Relaxed structures from a DFT study of Fe on Ga's site at the threading edge (a-type) dislocation in GaN (P63mc)

They can include metastable forms and reference structures, such as a clean host or a free molecule. Learned potentials proposed many of the starting structures, and made any amorphous part.

The defect in the dipole's cell (FeGa339N340, charge -1, net moment 4 μB), relaxed in r2SCAN:
680
Lattice="27.1054 0 -0.0001 1.511 27.6512 -0.0001 0 0 10.3674" pbc="T T T"
Ga 19.521 1.547 0.001
Ga 16.19 1.608 0.001
Ga 22.859 1.598 0.002
Ga 12.821 1.768 0.002
Ga 26.247 1.753 0.004
Ga 2.556 1.938 0.004
Ga 9.427 1.949 0.003
Ga 5.996 2.125 0.001
Ga 17.883 4.288 0
Ga 21.162 4.276 0
Ga 24.464 4.351 0
Ga 4.121 4.738 0.005
Ga 7.867 4.755 0.005
Ga 19.522 7.011 0
Ga 22.719 7.034 0
Ga 25.91 7.146 -0.001
Ga 1.945 7.354 0
Ga 10.043 7.403 -0.001
Ga 17.974 9.805 0
Ga 21.074 9.772 0.001
Ga 14.911 9.943 0.001
Ga 24.165 9.851 0.004
Ga 27.193 10.047 0.005
Ga 11.896 10.132 0.003
Ga 3.011 10.379 0
Ga 8.969 10.418 0
Ga 22.579 12.566 0
Ga 25.586 12.769 0.003
Ga 13.502 12.899 -0.001
Ga 1.441 13.062 0.004
Ga 10.527 13.126 0.003
Ga 4.45 13.269 0.004
Ga 7.513 13.289 0.004
Ga 26.975 15.775 0.005
Ga 12.081 15.865 0.002
Ga 2.892 15.977 0.008
Ga 9.047 16.017 0.006
Ga 5.967 16.058 0.007
Ga 25.319 18.482 0.016
Ga 13.702 18.607 0.001
Ga 1.266 18.686 0.011
Ga 10.624 18.749 0.006
Ga 4.375 18.798 0.009
Ga 7.506 18.817 0.007
Ga 23.17 21.115 0.008
Ga 26.496 21.336 0.004
Ga 2.656 21.492 0.007
Ga 9.116 21.545 0.004
Ga 12.335 21.451 0.001
Ga 5.893 21.561 0.006
Ga 21.032 23.693 0.003
Ga 17.532 23.887 0.005
Ga 24.541 23.904 0.01
Ga 14.144 24.077 0.001
Ga 27.95 24.102 0.007
Ga 4.199 24.247 0.005
Ga 10.807 24.23 0.002
Ga 7.507 24.289 0.004
Ga 19.347 26.486 0
Ga 22.719 26.487 0.002
Ga 15.942 26.659 0.003
Ga 26.139 26.662 0.007
Ga 2.444 26.845 0.006
Ga 12.553 26.84 0.003
Ga 5.836 26.997 0.003
Ga 9.176 26.996 0.002
N 19.597 18.026 1.827
N 17.976 9.808 1.945
N 21.077 9.772 1.945
N 14.904 9.95 1.947
N 24.171 9.853 1.947
N 11.877 10.145 1.948
N 27.21 10.054 1.947
N 3.034 10.379 1.929
N 8.942 10.42 1.929
N 5.987 10.653 1.906
N 19.524 12.547 1.931
N 22.576 12.57 1.934
N 16.5 12.696 1.936
N 25.58 12.777 1.942
N 13.507 12.915 1.944
N 1.434 13.071 1.942
N 10.532 13.137 1.941
N 4.437 13.296 1.935
N 7.525 13.316 1.935
N 21.041 15.261 1.909
N 18.042 15.41 1.914
N 24.015 15.478 1.929
N 15.082 15.684 1.938
N 26.97 15.789 1.946
N 12.085 15.882 1.944
N 2.884 15.994 1.946
N 9.056 16.033 1.945
N 5.968 16.071 1.946
N 22.448 18.135 1.891
N 16.702 18.438 1.928
N 25.348 18.504 1.949
N 13.684 18.624 1.942
N 10.621 18.76 1.948
N 23.335 21.136 1.937
N 18.629 21.193 1.871
N 15.491 21.305 1.937
N 26.562 21.346 1.947
N 19.522 1.527 1.966
N 16.193 1.586 1.967
N 22.858 1.572 1.968
N 12.816 1.749 1.967
N 26.252 1.727 1.968
N 2.562 1.915 1.971
N 9.42 1.93 1.97
N 5.995 2.093 1.977
N 17.882 4.275 1.962
N 21.165 4.261 1.962
N 24.472 4.333 1.964
N 14.587 4.37 1.964
N 0.731 4.496 1.968
N 11.242 4.537 1.967
N 4.168 4.711 1.976
N 7.818 4.73 1.976
N 19.524 7.004 1.955
N 22.733 7.026 1.956
N 16.322 7.07 1.956
N 25.955 7.142 1.958
N 13.12 7.211 1.958
N 2.092 7.362 1.957
N 9.892 7.415 1.957
N 5.211 7.799 1.956
N 6.78 7.81 1.957
N 1.28 18.7 1.95
N 4.382 18.804 1.952
N 7.509 18.824 1.951
N 2.68 21.489 1.957
N 9.11 21.543 1.956
N 12.308 21.454 1.951
N 5.9 21.557 1.957
N 21.031 23.639 1.985
N 17.504 23.892 1.968
N 24.561 23.884 1.974
N 14.127 24.068 1.961
N 27.965 24.085 1.966
N 4.204 24.23 1.965
N 10.803 24.218 1.962
N 7.507 24.275 1.964
N 19.351 26.459 1.972
N 22.717 26.456 1.974
N 15.934 26.642 1.967
N 26.144 26.634 1.97
N 2.448 26.819 1.968
N 12.55 26.821 1.966
N 5.833 26.975 1.97
N 9.178 26.975 1.969
Ga 17.851 0.666 2.594
Ga 21.193 0.663 2.595
Ga 14.471 0.827 2.595
Ga 24.585 0.819 2.597
Ga 0.89 1.003 2.598
Ga 11.084 1.007 2.596
Ga 4.309 1.176 2.595
Ga 7.68 1.178 2.594
Ga 16.218 3.434 2.594
Ga 19.521 3.374 2.594
Ga 22.83 3.418 2.595
Ga 12.881 3.589 2.595
Ga 26.185 3.564 2.596
Ga 2.483 3.754 2.601
Ga 9.498 3.772 2.599
Ga 5.995 3.971 2.601
Ga 17.909 6.118 2.594
Ga 21.135 6.103 2.594
Ga 14.686 6.214 2.594
Ga 24.373 6.174 2.595
Ga 0.528 6.332 2.595
Ga 11.449 6.378 2.594
Ga 3.818 6.535 2.596
Ga 8.175 6.556 2.597
Ga 19.519 8.844 2.594
Ga 16.401 8.912 2.595
Ga 22.65 8.866 2.596
Ga 25.757 8.979 2.599
Ga 13.323 9.056 2.597
Ga 1.699 9.189 2.601
Ga 10.291 9.248 2.6
Ga 4.61 9.557 2.595
Ga 7.377 9.573 2.594
Ga 17.977 11.643 2.591
Ga 21.057 11.604 2.591
Ga 24.133 11.687 2.596
Ga 14.943 11.796 2.592
Ga 27.149 11.9 2.596
Ga 11.946 11.999 2.594
Ga 3.004 12.202 2.597
Ga 8.972 12.243 2.596
Ga 5.986 12.41 2.597
Ga 19.508 14.367 2.581
Ga 22.58 14.388 2.589
Ga 16.496 14.532 2.585
Ga 25.575 14.615 2.594
Ga 13.525 14.768 2.59
Ga 1.432 14.905 2.598
Ga 10.529 14.971 2.595
Ga 4.443 15.102 2.6
Ga 7.506 15.122 2.599
Ga 21.039 17.055 2.567
Ga 18.063 17.231 2.575
Ga 23.989 17.303 2.599
Ga 15.136 17.536 2.586
Ga 26.923 17.629 2.603
Ga 12.117 17.721 2.593
Ga 2.855 17.818 2.6
Ga 5.95 17.893 2.598
Ga 9.051 17.858 2.597
Fe 19.681 19.776 2.572
Ga 16.988 20.272 2.588
Ga 25.047 20.322 2.603
Ga 13.855 20.458 2.583
Ga 28.215 20.524 2.592
Ga 4.307 20.632 2.594
Ga 10.687 20.591 2.59
Ga 7.503 20.653 2.594
Ga 19.165 22.906 2.598
Ga 22.901 22.913 2.611
Ga 15.758 23.122 2.584
Ga 26.325 23.156 2.597
Ga 2.567 23.315 2.595
Ga 12.428 23.283 2.589
Ga 5.866 23.389 2.594
Ga 9.142 23.376 2.592
Ga 21.032 25.532 2.594
Ga 17.596 25.717 2.592
Ga 24.473 25.717 2.595
Ga 14.202 25.899 2.591
Ga 27.889 25.913 2.596
Ga 4.17 26.068 2.595
Ga 7.506 26.117 2.594
Ga 10.835 26.057 2.593
Ga 22.116 19.862 2.728
N 19.664 19.785 4.368
N 17.912 6.122 4.547
N 21.128 6.109 4.548
N 14.71 6.214 4.547
N 24.349 6.178 4.547
N 0.449 6.324 4.545
N 11.532 6.365 4.544
N 3.563 6.493 4.526
N 8.437 6.514 4.526
N 19.516 8.837 4.539
N 16.402 8.901 4.539
N 22.644 8.857 4.539
N 13.338 9.037 4.539
N 25.743 8.965 4.539
N 1.665 9.165 4.536
N 10.332 9.223 4.537
N 4.539 9.54 4.507
N 7.453 9.557 4.507
N 17.967 11.624 4.53
N 21.057 11.588 4.53
N 24.142 11.667 4.534
N 14.931 11.771 4.534
N 27.165 11.872 4.536
N 11.939 11.975 4.538
N 3.005 12.192 4.529
N 8.977 12.234 4.528
N 5.989 12.372 4.517
N 19.5 14.343 4.512
N 22.592 14.363 4.519
N 16.475 14.503 4.522
N 25.61 14.573 4.53
N 13.509 14.741 4.534
N 1.45 14.887 4.536
N 10.518 14.955 4.536
N 4.455 15.081 4.534
N 7.499 15.102 4.533
N 21.047 17.03 4.481
N 18.038 17.195 4.499
N 24.049 17.233 4.518
N 15.12 17.51 4.528
N 26.948 17.608 4.542
N 12.104 17.705 4.539
N 2.871 17.804 4.542
N 9.044 17.846 4.541
N 5.953 17.883 4.542
N 22.395 19.815 4.533
N 16.917 20.279 4.535
N 25.172 20.34 4.542
N 1.161 20.528 4.547
N 13.823 20.455 4.54
N 4.324 20.636 4.549
N 10.674 20.59 4.546
N 7.503 20.655 4.548
N 17.848 0.691 4.561
N 21.196 0.691 4.562
N 14.468 0.856 4.558
N 24.589 0.858 4.56
N 0.892 1.039 4.561
N 11.082 1.037 4.56
N 4.315 1.213 4.566
N 7.674 1.212 4.565
N 19.52 3.391 4.555
N 22.828 3.439 4.556
N 16.218 3.451 4.555
N 12.888 3.605 4.556
N 26.178 3.587 4.557
N 2.472 3.771 4.564
N 9.511 3.785 4.564
N 5.996 4.033 4.577
N 19.167 22.942 4.565
N 22.912 22.965 4.576
N 15.748 23.151 4.555
N 26.338 23.198 4.565
N 2.576 23.343 4.559
N 12.421 23.303 4.554
N 5.869 23.407 4.556
N 9.14 23.392 4.554
N 21.034 25.559 4.571
N 17.594 25.751 4.559
N 24.481 25.767 4.561
N 14.197 25.935 4.556
N 27.896 25.958 4.56
N 4.177 26.102 4.561
N 7.506 26.142 4.559
N 10.828 26.087 4.559
Ga 4.884 7.717 5.091
Ga 7.11 7.732 5.092
Ga 19.615 18.095 5.14
Ga 18.651 21.11 5.148
Ga 19.521 1.545 5.185
Ga 16.191 1.607 5.184
Ga 22.859 1.597 5.186
Ga 12.819 1.771 5.186
Ga 26.249 1.756 5.187
Ga 2.557 1.941 5.188
Ga 9.426 1.951 5.186
Ga 5.996 2.127 5.184
Ga 17.883 4.288 5.184
Ga 21.162 4.276 5.184
Ga 14.594 4.382 5.182
Ga 24.464 4.351 5.184
Ga 0.71 4.51 5.182
Ga 11.263 4.546 5.18
Ga 4.122 4.739 5.188
Ga 7.866 4.756 5.188
Ga 19.522 7.01 5.184
Ga 22.719 7.033 5.184
Ga 16.335 7.072 5.183
Ga 25.91 7.144 5.183
Ga 13.167 7.208 5.181
Ga 1.946 7.353 5.184
Ga 10.043 7.403 5.183
Ga 17.974 9.804 5.184
Ga 21.074 9.771 5.185
Ga 24.164 9.848 5.188
Ga 14.909 9.94 5.185
Ga 27.195 10.042 5.188
Ga 11.896 10.131 5.186
Ga 3.011 10.378 5.184
Ga 8.969 10.418 5.183
Ga 5.989 10.577 5.173
Ga 19.52 12.544 5.18
Ga 22.579 12.565 5.184
Ga 16.492 12.684 5.181
Ga 25.593 12.756 5.187
Ga 13.501 12.896 5.182
Ga 1.442 13.06 5.186
Ga 10.527 13.125 5.186
Ga 4.451 13.268 5.188
Ga 7.514 13.288 5.188
Ga 21.039 15.271 5.167
Ga 18.038 15.404 5.171
Ga 24.037 15.448 5.186
Ga 15.077 15.665 5.175
Ga 26.98 15.772 5.185
Ga 12.078 15.864 5.185
Ga 2.896 15.976 5.19
Ga 9.046 16.016 5.189
Ga 5.969 16.057 5.19
Ga 22.469 18.109 5.18
Ga 16.716 18.426 5.155
Ga 25.342 18.495 5.174
Ga 13.686 18.609 5.182
Ga 1.285 18.69 5.191
Ga 10.617 18.749 5.188
Ga 4.384 18.799 5.192
Ga 7.507 18.818 5.19
Ga 23.444 21.137 5.186
Ga 15.463 21.311 5.187
Ga 26.622 21.362 5.197
Ga 2.7 21.5 5.191
Ga 9.107 21.547 5.188
Ga 12.297 21.457 5.185
Ga 5.904 21.564 5.189
Ga 21.042 23.656 5.192
Ga 17.509 23.903 5.183
Ga 24.567 23.925 5.193
Ga 14.127 24.093 5.184
Ga 27.969 24.121 5.191
Ga 10.801 24.237 5.186
Ga 4.207 24.254 5.189
Ga 7.507 24.293 5.188
Ga 19.348 26.478 5.183
Ga 22.72 26.481 5.184
Ga 15.937 26.665 5.186
Ga 26.146 26.67 5.189
Ga 12.549 26.847 5.186
Ga 2.449 26.853 5.189
Ga 5.838 27.001 5.187
Ga 9.175 26.999 5.186
N 17.882 4.275 7.146
N 21.164 4.261 7.146
N 24.472 4.333 7.148
N 14.587 4.37 7.147
N 19.524 7.005 7.139
N 22.733 7.027 7.14
N 16.323 7.071 7.14
N 25.955 7.142 7.142
N 13.12 7.211 7.142
N 2.093 7.361 7.141
N 9.892 7.414 7.141
N 5.212 7.799 7.14
N 6.78 7.81 7.141
N 17.976 9.81 7.129
N 21.077 9.774 7.129
N 24.171 9.855 7.131
N 14.905 9.95 7.132
N 11.877 10.145 7.131
N 27.211 10.052 7.131
N 3.035 10.378 7.113
N 8.942 10.42 7.113
N 5.988 10.652 7.09
N 19.525 12.553 7.115
N 22.574 12.576 7.119
N 16.5 12.698 7.122
N 25.584 12.771 7.127
N 13.507 12.914 7.128
N 1.436 13.068 7.126
N 10.532 13.136 7.125
N 4.438 13.295 7.119
N 7.526 13.316 7.119
N 21.037 15.283 7.087
N 18.042 15.417 7.104
N 24.027 15.465 7.12
N 15.08 15.683 7.121
N 26.976 15.784 7.128
N 12.084 15.881 7.127
N 2.888 15.992 7.129
N 9.056 16.033 7.129
N 5.97 16.07 7.13
N 19.573 18.1 7.063
N 22.493 18.111 7.096
N 16.683 18.441 7.101
N 25.37 18.503 7.122
N 13.676 18.625 7.126
N 1.293 18.701 7.134
N 4.387 18.805 7.136
N 7.51 18.824 7.135
N 10.618 18.76 7.132
N 18.551 21.157 7.098
N 23.514 21.185 7.134
N 15.457 21.311 7.141
N 2.698 21.492 7.145
N 9.108 21.544 7.141
N 12.297 21.455 7.139
N 5.905 21.558 7.143
N 17.497 23.89 7.148
N 14.123 24.072 7.146
N 4.207 24.233 7.15
N 10.801 24.219 7.147
N 7.508 24.277 7.148
N 19.522 1.527 7.15
N 16.193 1.586 7.151
N 22.858 1.573 7.152
N 12.816 1.749 7.151
N 26.253 1.729 7.152
N 2.563 1.916 7.155
N 9.42 1.931 7.154
N 5.995 2.094 7.161
N 0.731 4.497 7.151
N 11.242 4.537 7.151
N 4.169 4.712 7.16
N 7.818 4.731 7.16
N 26.616 21.354 7.153
N 21.035 23.63 7.164
N 24.576 23.907 7.158
N 27.972 24.093 7.151
N 19.35 26.456 7.155
N 22.717 26.456 7.156
N 15.935 26.641 7.151
N 26.148 26.641 7.154
N 2.45 26.822 7.153
N 12.549 26.822 7.15
N 5.834 26.976 7.154
N 9.178 26.976 7.153
Ga 19.914 19.941 7.597
Ga 22.151 19.957 7.597
Ga 21.037 17.088 7.731
Ga 18.054 17.249 7.735
Ga 17.851 0.665 7.776
Ga 21.193 0.664 7.777
Ga 14.471 0.826 7.779
Ga 24.587 0.824 7.781
Ga 0.89 1.005 7.782
Ga 11.084 1.008 7.78
Ga 4.309 1.177 7.779
Ga 7.68 1.178 7.778
Ga 16.218 3.433 7.777
Ga 19.521 3.374 7.778
Ga 22.83 3.418 7.778
Ga 12.882 3.588 7.779
Ga 26.186 3.566 7.78
Ga 2.484 3.755 7.785
Ga 9.499 3.773 7.783
Ga 5.995 3.971 7.785
Ga 17.909 6.119 7.778
Ga 21.135 6.103 7.778
Ga 14.686 6.214 7.777
Ga 24.373 6.175 7.779
Ga 0.528 6.333 7.779
Ga 11.449 6.378 7.777
Ga 3.818 6.535 7.78
Ga 8.175 6.556 7.781
Ga 19.519 8.846 7.778
Ga 16.402 8.914 7.779
Ga 22.649 8.867 7.78
Ga 25.757 8.98 7.783
Ga 13.323 9.056 7.781
Ga 1.7 9.188 7.785
Ga 10.291 9.248 7.784
Ga 4.61 9.556 7.779
Ga 7.378 9.573 7.778
Ga 17.979 11.646 7.774
Ga 21.057 11.607 7.774
Ga 24.131 11.69 7.779
Ga 14.944 11.797 7.777
Ga 27.152 11.896 7.781
Ga 11.946 11.998 7.778
Ga 3.006 12.201 7.781
Ga 8.973 12.242 7.78
Ga 5.987 12.409 7.781
Ga 19.512 14.377 7.762
Ga 22.574 14.399 7.768
Ga 16.497 14.537 7.768
Ga 25.583 14.607 7.779
Ga 13.525 14.767 7.773
Ga 1.436 14.903 7.78
Ga 10.529 14.97 7.779
Ga 4.445 15.101 7.783
Ga 7.506 15.121 7.782
Ga 24.018 17.293 7.772
Ga 15.13 17.535 7.764
Ga 26.936 17.626 7.777
Ga 12.113 17.72 7.776
Ga 2.863 17.816 7.783
Ga 5.953 17.892 7.782
Ga 9.051 17.857 7.781
Ga 16.96 20.262 7.758
Ga 25.108 20.316 7.789
Ga 1.137 20.523 7.786
Ga 13.84 20.456 7.776
Ga 4.316 20.632 7.782
Ga 10.683 20.59 7.777
Ga 7.504 20.653 7.78
Ga 19.15 22.903 7.757
Ga 22.922 22.92 7.778
Ga 15.752 23.124 7.769
Ga 26.33 23.162 7.777
Ga 2.571 23.318 7.779
Ga 12.427 23.284 7.773
Ga 5.868 23.39 7.779
Ga 9.142 23.377 7.777
Ga 21.033 25.529 7.771
Ga 17.596 25.715 7.777
Ga 24.477 25.729 7.781
Ga 14.202 25.9 7.777
Ga 27.891 25.918 7.782
Ga 4.171 26.069 7.78
Ga 7.507 26.118 7.778
Ga 10.835 26.058 7.777
N 21.046 17 9.645
N 17.846 0.695 9.744
N 21.197 0.695 9.745
N 14.47 0.852 9.742
N 24.586 0.852 9.744
N 0.889 1.034 9.746
N 11.084 1.032 9.744
N 4.314 1.21 9.75
N 7.675 1.209 9.749
N 19.52 3.393 9.739
N 22.829 3.439 9.74
N 16.218 3.452 9.739
N 12.888 3.604 9.74
N 26.178 3.585 9.741
N 2.471 3.769 9.748
N 9.512 3.783 9.748
N 17.912 6.123 9.731
N 21.128 6.109 9.731
N 14.709 6.214 9.73
N 24.349 6.179 9.731
N 0.448 6.324 9.729
N 11.533 6.365 9.728
N 3.562 6.493 9.71
N 8.437 6.513 9.71
N 19.516 8.838 9.722
N 16.402 8.902 9.722
N 22.644 8.859 9.723
N 13.339 9.04 9.723
N 25.742 8.967 9.723
N 1.662 9.168 9.72
N 10.332 9.224 9.72
N 4.538 9.541 9.691
N 7.452 9.557 9.691
N 17.967 11.626 9.713
N 21.057 11.589 9.713
N 24.142 11.67 9.717
N 14.935 11.778 9.718
N 27.158 11.881 9.722
N 11.941 11.977 9.722
N 3.003 12.194 9.712
N 8.978 12.235 9.712
N 5.988 12.373 9.701
N 19.499 14.342 9.694
N 22.59 14.364 9.7
N 16.488 14.52 9.706
N 25.591 14.597 9.718
N 13.514 14.745 9.718
N 1.443 14.891 9.72
N 10.521 14.958 9.72
N 4.452 15.084 9.718
N 7.499 15.104 9.717
N 18.07 17.235 9.665
N 23.99 17.292 9.704
N 15.143 17.516 9.712
N 26.92 17.614 9.723
N 12.115 17.708 9.723
N 2.857 17.807 9.727
N 9.047 17.848 9.725
N 5.948 17.886 9.726
N 20.238 19.853 9.667
N 21.804 19.869 9.676
N 17.121 20.247 9.714
N 24.936 20.308 9.747
N 13.893 20.452 9.733
N 28.186 20.523 9.742
N 4.298 20.636 9.737
N 10.697 20.591 9.733
N 7.502 20.656 9.734
N 19.21 22.947 9.726
N 22.859 22.957 9.75
N 15.778 23.134 9.738
N 26.304 23.177 9.745
N 2.561 23.335 9.742
N 12.434 23.297 9.738
N 5.865 23.404 9.74
N 9.143 23.39 9.738
N 21.033 25.579 9.75
N 17.602 25.74 9.744
N 24.47 25.753 9.749
N 14.204 25.923 9.742
N 27.887 25.944 9.746
N 4.173 26.096 9.745
N 7.506 26.139 9.743
N 10.831 26.082 9.743
N 5.996 4.031 9.761
Ga 4.884 7.718 10.275
Ga 7.11 7.732 10.275
Ga 19.649 18.084 10.3
Ga 22.401 18.126 10.346
Ga 18.865 21.106 10.337
Ga 14.593 4.383 10.366
Ga 0.71 4.51 10.366
Ga 11.263 4.546 10.364
Ga 16.335 7.073 10.366
Ga 13.167 7.209 10.365
Ga 5.989 10.578 10.356
Ga 19.519 12.543 10.363
Ga 16.496 12.692 10.363
Ga 21.038 15.257 10.356
Ga 18.053 15.422 10.35
Ga 24.013 15.473 10.366
Ga 15.081 15.667 10.361
Ga 16.738 18.416 10.358
Ga 15.577 21.286 10.358
